Relaxed surfaces of SiY4Te4 (I4/m)

Miller indices refer to the conventional cell with roughly a = 9.5 Å, c = 6.2 Å. A slab's termination, or an adsorbate's site, needn't be the most stable one. Unless it was free, the lattice is the bulk crystal's, which may come from another functional.

A (001) slab (4 Si, 16 Te and 16 Y atoms), relaxed in r2SCAN:
36
Lattice="9.6012 0 0 0 9.6012 0 0 0 24.6215" pbc="T T F"
Si 0 0 7.427
Te 3.872 1.862 7.554
Te 7.739 3.872 7.554
Te 1.862 5.729 7.554
Te 5.729 7.739 7.554
Y 6.953 0.916 7.795
Y 0.916 2.648 7.795
Y 8.685 6.953 7.795
Y 2.648 8.685 7.795
Y 3.926 2.144 10.662
Y 7.457 3.926 10.662
Si 4.801 4.801 10.702
Y 2.144 5.676 10.662
Y 5.676 7.457 10.662
Te 6.748 0.91 10.812
Te 0.91 2.853 10.812
Te 8.691 6.748 10.812
Te 2.853 8.691 10.812
Te 3.89 1.947 13.81
Te 7.654 3.89 13.81
Te 1.947 5.711 13.81
Te 5.711 7.654 13.81
Si 0 0 13.92
Y 6.945 0.875 13.959
Y 0.875 2.657 13.959
Y 8.726 6.945 13.959
Y 2.657 8.726 13.959
Y 3.885 2.153 16.827
Y 7.448 3.885 16.827
Y 2.153 5.716 16.827
Y 5.716 7.448 16.827
Te 6.663 0.928 17.067
Te 0.928 2.938 17.067
Te 8.673 6.663 17.067
Te 2.938 8.673 17.067
Si 4.801 4.801 17.194

A (310) slab (4 Si, 16 Te and 16 Y atoms, net moment 1.4 μB), relaxed in r2SCAN:
36
Lattice="6.2144 0 0 3.1072 15.1808 0 0 0 24.8531" pbc="T T F"
Te 3.107 12.212 7.326
Te 6.214 9.098 7.676
Te 3.107 0.033 7.786
Te 3.107 6.21 7.792
Si 6.214 3.011 7.935
Y 6.214 0.208 7.962
Y 6.214 5.792 7.963
Y 3.107 9.251 8.051
Y 6.214 12.196 8.2
Y 6.214 3.023 10.731
Te 3.107 3.004 10.858
Te 6.214 6.149 10.945
Y 6.214 9.361 10.859
Si 6.214 12.145 10.943
Y 6.214 14.967 10.913
Te 3.107 9.192 10.966
Te 3.107 15.104 10.952
Y 3.107 6.085 11.079
Y 6.214 12.132 13.774
Te 6.214 3.112 13.901
Y 3.107 3.25 13.94
Si 3.107 6.072 13.91
Te 6.214 9.025 13.887
Te 3.107 12.068 13.908
Te 3.107 0.033 13.995
Y 3.107 8.856 13.994
Y 6.214 0.013 14.122
Y 3.107 6.021 16.653
Y 6.214 8.966 16.803
Si 6.214 0.025 16.918
Y 6.214 2.828 16.891
Y 3.107 12.425 16.89
Te 3.107 3.003 17.067
Te 6.214 12.007 17.061
Te 3.107 9.119 17.177
Te 6.214 6.005 17.528

A (101) slab (2 Si, 8 Te and 8 Y atoms), relaxed in r2SCAN:
18
Lattice="7.4663 0 0 1.2931 7.3535 0 0 0 24.7516" pbc="T T F"
Te 7.48 3.998 7.586
Te 3.729 1.929 8.613
Y 6.526 6.618 8.579
Y 2.28 4.71 9.415
Si 0.092 0.029 9.702
Y 6.358 2.563 10.071
Te 4.95 5.377 10.817
Y 2.332 0.79 11.139
Te 1.197 3.54 11.958
Te 4.976 1.643 12.793
Y 3.841 4.392 13.613
Te 2.517 7.159 13.935
Y 7.281 2.619 14.681
Si 6.082 5.153 15.05
Y 3.893 0.473 15.336
Te 2.445 3.253 16.138
Y 8.406 5.917 16.172
Te 6.16 1.184 17.166

A (123) slab (6 Si, 24 Te and 24 Y atoms), relaxed in r2SCAN:
54
Lattice="7.4663 0 0 -1.2931 20.5622 0 0 0 28.4141" pbc="T T F"
Te 4.175 1.088 7.53
Y 6.569 2.214 8.898
Y 4.13 19.263 8.877
Si -0.92 20.427 9.321
Te 1.394 4.145 9.395
Te 4.975 16.483 9.417
Te 2.664 8.342 9.503
Y 2.573 1.374 10.133
Y -0.195 18.029 10.624
Y 3.805 5.822 10.677
Y 5.051 9.423 10.865
Te 4.992 3.031 11.344
Si 6.267 7.052 11.303
Te -0.085 11.298 11.394
Te 1.104 15.317 11.375
Te 2.474 19.389 11.414
Y -0.016 4.69 12.122
Y 1.054 8.53 12.119
Y 3.74 16.587 12.233
Y 2.371 12.92 12.686
Te 1.281 1.875 13.063
Si 4.793 14.205 13.28
Te 6.095 18.401 13.348
Te 2.469 6.008 13.363
Te 3.514 10.145 13.362
Y 5.965 11.833 14.119
Y -0.382 15.607 14.111
Y 3.796 3.169 14.296
Y 1.383 19.957 14.303
Si 4.967 0.797 15.134
Te 6.246 4.857 15.052
Te -0.175 8.994 15.052
Te 2.372 17.163 15.067
Te 1.013 13.128 15.351
Y -0.077 2.082 15.729
Y 4.727 18.977 16.181
Y 1.24 6.472 16.295
Y 2.31 10.312 16.292
Te 2.379 3.704 17.02
Te 5.993 16.175 17.001
Te -0.103 20.248 17.039
Si 3.494 7.95 17.112
Te 4.769 11.971 17.07
Y 4.71 5.579 17.549
Y 5.956 9.181 17.737
Y 1.196 17.536 17.79
Y -0.279 13.628 18.281
Te -0.37 6.66 18.911
Te 0.9 10.858 19.019
Te 3.492 19.081 18.997
Si 1.921 15.138 19.093
Y 3.191 12.788 19.516
Y 4.337 16.301 19.537
Te 5.585 13.914 20.884

A (213) slab (6 Si, 24 Te and 24 Y atoms), relaxed in r2SCAN:
54
Lattice="7.4663 0 0 1.2931 20.5622 0 0 0 27.6566" pbc="T T F"
Te 4.161 1.585 7.566
Te 7.633 16.672 7.88
Y 6.734 19.479 8.148
Si 1.667 20.471 8.929
Y 6.533 2.265 9.227
Te 3.824 14.97 9.398
Y 2.463 17.813 9.453
Te 6.156 9.601 9.833
Y 2.552 1.139 10.142
Y 5.264 12.396 10.117
Te 1.321 3.998 10.227
Y 6.454 15.987 10.632
Te 5.105 18.903 10.63
Si 7.612 13.435 10.943
Te 2.335 7.931 11.385
Y 0.967 10.774 11.419
Te 4.913 2.422 11.787
Y 3.689 5.267 11.928
Y 2.384 14.548 12.136
Te 1.305 17.43 12.188
Y 4.961 8.892 12.584
Te 3.647 11.797 12.587
Si 6.092 6.332 12.877
Y 7.326 3.844 12.995
Te 1.231 0.833 13.098
Te 5.06 15.792 13.497
Y 3.985 18.673 13.563
Y 0.895 7.45 14.093
Te 7.287 10.33 14.159
Te 2.356 4.727 14.559
Y 3.728 1.716 14.662
Si 6.255 19.791 14.779
Te 1.233 14.325 15.069
Y 7.385 17.23 15.072
Te 3.575 8.692 15.468
Y 2.496 11.575 15.52
Y 7.364 0.293 15.729
Te 6.141 3.138 15.869
Y 3.913 15.348 16.237
Te 2.545 18.191 16.272
Si 4.735 12.687 16.713
Te 7.242 7.219 17.027
Y 5.893 10.135 17.025
Te 2.266 1.562 17.43
Y 1.036 4.421 17.515
Y 7.082 13.727 17.54
Te 6.191 16.521 17.824
Y 2.417 8.31 18.203
Te 1.057 11.153 18.258
Y 4.52 3.295 18.43
Si 3.213 5.651 18.728
Y 5.613 6.643 19.508
Te 4.714 9.45 19.777
Te 6.892 3.975 20.091

A (112) slab (4 Si, 16 Te and 16 Y atoms), relaxed in r2SCAN:
36
Lattice="7.4663 0 0 0 13.5781 0 0 0 27.2155" pbc="T T F"
Te 4.122 1.367 7.576
Y 5.385 12.388 8.549
Te 6.257 9.565 8.682
Y 6.509 2.281 9.102
Si 0.329 13.478 9.161
Te 1.318 4.12 9.869
Y 1.088 10.924 10.09
Y 2.517 1.28 10.19
Te 2.419 8.134 10.443
Te 3.745 12.163 11.086
Y 3.731 5.578 11.379
Y 5.041 9.276 11.492
Te 4.918 2.739 11.639
Si 6.138 6.775 12.161
Y 7.341 4.321 12.635
Te 7.386 10.91 12.844
Te 1.204 1.377 13.164
Y 0.955 8.043 13.197
Y 2.632 12.324 14.019
Te 2.383 5.412 14.051
Te 3.667 9.457 14.371
Y 3.712 2.468 14.58
Si 4.915 0.014 15.054
Te 6.135 4.05 15.576
Y 6.013 11.091 15.723
Y 7.322 1.211 15.836
Te 7.308 8.204 16.13
Te 1.168 12.234 16.773
Y 1.07 5.509 17.025
Y 2.499 9.444 17.126
Te 2.269 2.669 17.347
Y 4.544 4.508 18.114
Si 3.258 6.889 18.054
Te 4.796 10.802 18.533
Y 5.669 7.979 18.666
Te 6.931 5.422 19.64

A (110) slab (2 Si, 8 Te and 8 Y atoms, net moment 0.6 μB), relaxed in r2SCAN:
18
Lattice="6.2144 0 0 3.1072 6.7891 0 0 0 27.4023" pbc="T T F"
Te 6.214 1.762 7.235
Y 3.107 1.491 7.903
Te 3.107 4.249 8.979
Y 6.214 4.148 9.124
Si 3.107 0.008 10.237
Y 3.107 2.53 11.576
Te 6.214 2.642 11.722
Y 6.214 5.55 12.794
Te 3.107 5.421 12.966
Te 3.107 1.368 14.436
Y 6.214 1.239 14.608
Te 6.214 4.147 15.681
Y 3.107 4.259 15.826
Si 3.107 6.781 17.166
Y 6.214 2.641 18.278
Te 3.107 2.54 18.424
Y 3.107 5.298 19.499
Te 6.214 5.027 20.167
